Relaxed structures: Fm-3m Ir(111) on Pnma Pt2Ge3(100)

7 cells of Ir(111) on 2 of Pt2Ge3(100), with [12-3] along [010]; the film is strained by −0.1% and −4.2% in the plane and +1.2% along its normal. The learned potential PET-MAD placed the film on the substrate, for up to three pairs of terminations. DFT then relaxed up to 6 Å on each side of the interface, with the rest of the substrate held and the rest of the film rigid, and the same atoms of each slab alone.

The interface (Ge24Ir42Pt16), relaxed in r2SCAN+rVV10:
82
Lattice="-6.8681 0 0 -3.4341 -6.2045 0 0 0 43.2" pbc="T T F"
Pt -6.008 -4.299 7.512
Pt -2.574 -4.299 7.512
Ge -6.009 -2.01 8.166
Ge -2.575 -2.01 8.166
Ge -7.725 -5.22 8.868
Ge -4.291 -5.22 8.868
Pt -4.292 -1.295 9.838
Pt -0.858 -1.295 9.838
Ge -7.726 -3.652 10.814
Ge -4.292 -3.652 10.814
Ge -6.007 -0.4 11.505
Ge -2.573 -0.4 11.505
Pt -6.01 -4.319 12.533
Pt -2.576 -4.319 12.533
Pt -7.727 -1.886 12.753
Pt -4.293 -1.886 12.753
Ge -7.727 -5.824 13.8
Ge -4.293 -5.824 13.8
Ge -6.01 -2.555 14.479
Ge -2.576 -2.555 14.479
Pt -9.444 -4.912 15.433
Pt -6.01 -4.912 15.433
Ge -6.01 -0.985 16.434
Ge -2.576 -0.985 16.434
Ge -7.727 -4.088 17.038
Ge -4.293 -4.088 17.038
Pt -7.707 -1.81 18.026
Pt -4.308 -1.803 18.021
Ge -4.297 -5.654 18.998
Ge -7.752 -5.638 19.009
Ge -2.585 -2.75 19.648
Ge -6.034 -2.719 19.728
Pt -6.021 -4.957 20.704
Pt -9.478 -4.949 20.747
Pt -4.299 -1.275 20.834
Pt -0.92 -1.28 20.882
Ge -7.731 -3.523 22.155
Ge -4.184 -3.533 22.203
Ge -2.707 -0.463 22.533
Ge -6.004 -0.518 22.568
Ir -5.823 -4.531 23.9
Ir -4.333 -0.128 24.527
Ir -3.382 -5.447 24.587
Ir -8.241 -3.671 24.565
Ir -3.838 -2.853 24.569
Ir -6.29 -1.919 24.573
Ir -1.886 -1.058 24.667
Ir -4.841 -5.779 26.812
Ir -7.277 -4.904 26.777
Ir -2.875 -4.016 26.798
Ir -5.329 -3.144 26.784
Ir -7.773 -2.256 26.822
Ir -3.365 -1.356 26.812
Ir -5.817 -0.473 26.787
Ir -6.324 -6.097 29.036
Ir -8.777 -5.212 29.012
Ir -4.367 -4.328 29.042
Ir -6.814 -3.451 29.034
Ir -2.403 -2.555 29.032
Ir -4.858 -1.666 29.018
Ir -0.44 -0.784 29.027
Ir -3.396 -5.513 31.273
Ir -5.849 -4.627 31.273
Ir -8.302 -3.741 31.273
Ir -3.886 -2.854 31.273
Ir -6.339 -1.968 31.273
Ir -1.924 -1.082 31.273
Ir -4.377 -0.195 31.273
Ir -4.883 -5.818 33.494
Ir -7.336 -4.932 33.494
Ir -2.921 -4.046 33.494
Ir -5.374 -3.159 33.494
Ir -7.827 -2.273 33.494
Ir -3.411 -1.387 33.494
Ir -5.864 -0.5 33.494
Ir -6.371 -6.123 35.69
Ir -8.824 -5.237 35.69
Ir -4.409 -4.351 35.69
Ir -6.861 -3.464 35.69
Ir -2.446 -2.578 35.69
Ir -4.899 -1.692 35.69
Ir -0.484 -0.805 35.69

The strained slab of Fm-3m Ir(111) alone (Ir42), relaxed in r2SCAN+rVV10:
42
Lattice="-6.8681 0 0 -3.4341 -6.2045 0 0 0 25.6" pbc="T T F"
Ir -3.38 -5.475 7.249
Ir -5.833 -4.589 7.249
Ir -8.286 -3.702 7.249
Ir -3.87 -2.816 7.249
Ir -6.323 -1.93 7.249
Ir -1.908 -1.043 7.249
Ir -4.361 -0.157 7.249
Ir -4.871 -5.786 9.448
Ir -7.323 -4.9 9.448
Ir -2.908 -4.013 9.448
Ir -5.361 -3.127 9.448
Ir -7.814 -2.241 9.448
Ir -3.399 -1.354 9.448
Ir -5.852 -0.468 9.448
Ir -6.353 -6.094 11.678
Ir -8.806 -5.208 11.678
Ir -4.391 -4.322 11.678
Ir -6.844 -3.435 11.678
Ir -2.429 -2.549 11.678
Ir -4.882 -1.663 11.678
Ir -0.466 -0.776 11.678
Ir -3.425 -5.504 13.925
Ir -5.878 -4.617 13.925
Ir -8.331 -3.731 13.925
Ir -3.916 -2.845 13.925
Ir -6.369 -1.958 13.925
Ir -1.953 -1.072 13.925
Ir -4.406 -0.185 13.925
Ir -4.912 -5.809 16.145
Ir -7.365 -4.922 16.145
Ir -2.95 -4.036 16.145
Ir -5.403 -3.149 16.145
Ir -7.856 -2.263 16.145
Ir -3.441 -1.377 16.145
Ir -5.894 -0.49 16.145
Ir -6.4 -6.114 18.341
Ir -8.853 -5.227 18.341
Ir -4.438 -4.341 18.341
Ir -6.891 -3.455 18.341
Ir -2.476 -2.568 18.341
Ir -4.928 -1.682 18.341
Ir -0.513 -0.796 18.341

The interface (Ge24Ir42Pt16), relaxed in r2SCAN+rVV10:
82
Lattice="-6.8681 0 0 -3.4341 -6.2045 0 0 0 43.2" pbc="T T F"
Ge -7.721 -5.71 7.455
Ge -4.287 -5.71 7.455
Ge -6.005 -2.685 8.114
Ge -2.571 -2.685 8.114
Pt -9.438 -5.028 9.209
Pt -6.004 -5.028 9.209
Pt -4.287 -1.252 9.336
Pt -0.853 -1.252 9.336
Ge -7.723 -3.507 10.398
Ge -4.289 -3.507 10.398
Ge -6.004 -0.559 11.096
Ge -2.57 -0.559 11.096
Pt -6.01 -4.398 12.083
Pt -2.576 -4.398 12.083
Ge -6.01 -2.117 13.066
Ge -2.576 -2.117 13.066
Ge -7.727 -5.219 13.67
Ge -4.293 -5.219 13.67
Pt -4.293 -1.293 14.671
Pt -0.858 -1.293 14.671
Ge -7.727 -3.65 15.625
Ge -4.293 -3.65 15.625
Ge -6.01 -0.381 16.304
Ge -2.576 -0.381 16.304
Pt -6.01 -4.319 17.351
Pt -2.576 -4.319 17.351
Pt -4.3 -1.848 17.539
Pt -7.744 -1.918 17.555
Ge -4.273 -5.848 18.551
Ge -7.753 -5.76 18.755
Ge -2.618 -2.644 19.256
Ge -5.99 -2.549 19.254
Pt -5.827 -4.876 20.271
Pt -2.775 -4.986 20.398
Ge -2.635 -0.944 21.001
Ge -6.076 -1.114 21.259
Ge -7.703 -4.297 21.825
Ge -4.391 -4.618 22.441
Pt -4.184 -2.014 22.416
Pt -1.106 -1.982 22.475
Ir -7.391 -4.233 24.26
Ir -5.378 -5.999 24.39
Ir -2.934 -5.13 24.625
Ir -4.929 -3.352 24.631
Ir -2.469 -2.447 24.691
Ir -6.846 -1.548 24.73
Ir -4.401 -0.659 24.656
Ir -6.87 -5.67 26.797
Ir -4.431 -4.82 26.843
Ir -8.838 -3.92 26.831
Ir -6.385 -3.05 26.837
Ir -3.935 -2.141 26.857
Ir -1.479 -1.261 26.869
Ir -5.885 -0.362 26.858
Ir -8.35 -5.38 29.078
Ir -5.905 -4.5 29.07
Ir -3.457 -3.615 29.06
Ir -7.869 -2.73 29.085
Ir -5.418 -1.836 29.08
Ir -2.961 -0.947 29.072
Ir -0.507 -0.066 29.084
Ir -5.427 -5.965 31.322
Ir -2.974 -5.078 31.322
Ir -7.389 -4.192 31.322
Ir -4.936 -3.305 31.322
Ir -2.483 -2.419 31.322
Ir -6.899 -1.533 31.322
Ir -4.446 -0.646 31.322
Ir -6.914 -5.66 33.542
Ir -4.461 -4.773 33.542
Ir -8.877 -3.887 33.542
Ir -6.424 -3.001 33.542
Ir -3.971 -2.114 33.542
Ir -1.518 -1.228 33.542
Ir -5.933 -0.342 33.542
Ir -8.402 -5.354 35.738
Ir -5.949 -4.468 35.738
Ir -3.496 -3.582 35.738
Ir -7.911 -2.695 35.738
Ir -5.459 -1.809 35.738
Ir -3.006 -0.923 35.738
Ir -0.553 -0.036 35.738
